Relaxed structures: F-43m TiCoSb(110) on Fd-3m Ge(100)

2 cells of TiCoSb(110) on 3 of Ge(100), with [1-10] along [011]; the film is strained by +2.8% and −3.1% in the plane and +0.7% along its normal. The learned potential PET-MAD placed the film on the substrate, for up to three pairs of terminations. DFT then relaxed up to 6 Å on each side of the interface, with the rest of the substrate held and the rest of the film rigid, and the same atoms of each slab alone.

The interface (22 Co, 48 Ge, 6 H, 22 Sb and 22 Ti atoms), relaxed in r2SCAN+rVV10:
120
Lattice="4.0008 0 0 0 12.0024 0 0 0 60.48" pbc="T T F"
H 1.194 2.016 7.714
H 2.812 2.007 7.719
H 1.194 6.016 7.714
H 2.812 6.008 7.719
H 1.194 10.017 7.714
H 2.812 10.009 7.719
Ge 0.005 2.009 8.658
Ge 0.005 6.01 8.658
Ge 0.005 10.011 8.658
Ge 0.003 0.008 10.036
Ge 0.003 4.009 10.036
Ge 0.003 8.01 10.036
Ge 2.004 0.005 11.445
Ge 2.004 4.005 11.445
Ge 2.004 8.006 11.445
Ge 2.001 2.004 12.866
Ge 2.001 6.005 12.866
Ge 2.001 10.006 12.866
Ge 0 2 14.282
Ge 0 6.001 14.282
Ge 0 10.002 14.282
Ge 0 0 15.697
Ge 0 4.001 15.697
Ge 0 8.002 15.697
Ge 2 0 17.111
Ge 2 4.001 17.111
Ge 2 8.002 17.111
Ge 2 2 18.526
Ge 2 6.001 18.526
Ge 2 10.002 18.526
Ge 0 2 19.94
Ge 0 6.001 19.94
Ge 0 10.002 19.94
Ge 0 0 21.355
Ge 0 4.001 21.355
Ge 0 8.002 21.355
Ge 2 0 22.769
Ge 2 4.001 22.769
Ge 2 8.002 22.769
Ge 2 2 24.184
Ge 2 6.001 24.184
Ge 2 10.002 24.184
Ge 0 1.987 25.593
Ge 0 6.012 25.577
Ge 4 10.05 25.652
Ge 0 4.011 26.957
Ge 3.998 7.984 27.016
Ge 3.998 0.063 27.113
Ge 2 3.89 28.374
Ge 1.997 7.994 28.461
Ge 1.997 0.102 28.569
Ge 1.996 5.896 29.794
Ge 1.995 9.983 29.84
Ge 1.995 2.166 30.106
Sb 3.995 6.162 31.709
Ti 3.994 2.998 31.824
Co 1.994 4.523 31.787
Sb 3.994 0.14 31.885
Ti 3.994 9.244 31.854
Co 1.993 10.553 32.019
Sb 1.994 3.067 33.914
Ti 1.994 5.993 33.871
Co 3.994 7.501 33.87
Ti 1.993 0.06 33.969
Co 3.994 1.577 33.967
Sb 1.994 9.021 33.951
Sb 3.993 0.059 36.012
Ti 3.994 3.056 35.997
Co 1.993 4.542 35.973
Sb 3.993 6.071 35.976
Ti 3.994 9.039 36
Co 1.993 10.518 36.013
Ti 1.992 0.046 38.071
Co 3.996 1.527 38.071
Sb 1.994 3.061 38.071
Ti 1.992 6.047 38.071
Co 3.996 7.529 38.071
Sb 1.994 9.062 38.071
Sb 3.994 0.061 40.15
Ti 3.993 3.047 40.15
Co 1.996 4.528 40.15
Sb 3.994 6.062 40.15
Ti 3.993 9.048 40.15
Co 1.996 10.529 40.15
Ti 1.992 0.046 42.229
Co 3.996 1.527 42.229
Sb 1.994 3.061 42.229
Ti 1.992 6.047 42.229
Co 3.996 7.529 42.229
Sb 1.994 9.062 42.229
Sb 3.994 0.061 44.308
Ti 3.993 3.047 44.308
Co 1.996 4.528 44.308
Sb 3.994 6.062 44.308
Ti 3.993 9.048 44.308
Co 1.996 10.529 44.308
Ti 1.992 0.046 46.387
Co 3.996 1.527 46.387
Sb 1.994 3.061 46.387
Ti 1.992 6.047 46.387
Co 3.996 7.529 46.387
Sb 1.994 9.062 46.387
Ti 3.994 3.057 48.434
Co 1.994 4.54 48.416
Ti 3.994 9.058 48.434
Co 1.994 10.541 48.416
Sb 3.993 0.074 48.477
Sb 3.993 6.076 48.477
Co 3.992 1.581 50.528
Sb 1.991 3.077 50.479
Co 3.992 7.583 50.528
Sb 1.991 9.078 50.479
Ti 1.993 0.063 50.595
Ti 1.993 6.064 50.595
Co 1.993 4.604 52.409
Co 1.993 10.606 52.409
Ti 3.991 3.137 52.49
Ti 3.991 9.138 52.49
Sb 3.991 0.184 52.77
Sb 3.991 6.185 52.77

The strained slab of F-43m TiCoSb(110) alone (22 Co, 22 Sb and 22 Ti atoms), relaxed in r2SCAN+rVV10:
66
Lattice="4.0008 0 0 0 12.0024 0 0 0 34.56" pbc="T T F"
Sb 3.987 0.288 6.719
Sb 3.987 6.289 6.72
Ti 3.988 3.242 7.031
Ti 3.988 9.244 7.031
Co 1.987 4.673 7.092
Co 1.987 10.674 7.092
Ti 1.987 0.111 8.905
Co 3.988 1.673 8.947
Ti 1.987 6.112 8.905
Co 3.988 7.674 8.947
Sb 1.987 3.132 9.031
Sb 1.987 9.134 9.031
Sb 3.987 0.164 11.024
Sb 3.987 6.165 11.024
Ti 3.988 3.148 11.066
Co 1.987 4.621 11.069
Ti 3.988 9.149 11.066
Co 1.987 10.623 11.069
Ti 1.986 0.135 13.123
Co 3.99 1.617 13.123
Sb 1.988 3.15 13.123
Ti 1.986 6.136 13.123
Co 3.99 7.618 13.123
Sb 1.988 9.152 13.123
Sb 3.988 0.15 15.202
Ti 3.987 3.136 15.202
Co 1.99 4.617 15.202
Sb 3.988 6.151 15.202
Ti 3.987 9.137 15.202
Co 1.99 10.618 15.202
Ti 1.986 0.135 17.281
Co 3.99 1.617 17.281
Sb 1.988 3.15 17.281
Ti 1.986 6.136 17.281
Co 3.99 7.618 17.281
Sb 1.988 9.152 17.281
Sb 3.988 0.15 19.36
Ti 3.987 3.136 19.36
Co 1.99 4.617 19.36
Sb 3.988 6.151 19.36
Ti 3.987 9.137 19.36
Co 1.99 10.618 19.36
Ti 1.986 0.135 21.439
Co 3.99 1.617 21.439
Sb 1.988 3.15 21.439
Ti 1.986 6.136 21.439
Co 3.99 7.618 21.439
Sb 1.988 9.152 21.439
Sb 3.987 0.164 23.53
Ti 3.988 3.146 23.487
Co 1.988 4.629 23.468
Sb 3.987 6.165 23.53
Ti 3.988 9.147 23.487
Co 1.988 10.63 23.468
Sb 1.985 3.166 25.531
Sb 1.985 9.167 25.531
Ti 1.987 0.152 25.647
Co 3.986 1.671 25.581
Ti 1.987 6.153 25.647
Co 3.986 7.672 25.581
Ti 3.985 3.226 27.542
Co 1.988 4.694 27.461
Ti 3.985 9.227 27.542
Co 1.988 10.695 27.461
Sb 3.986 0.273 27.822
Sb 3.986 6.274 27.822
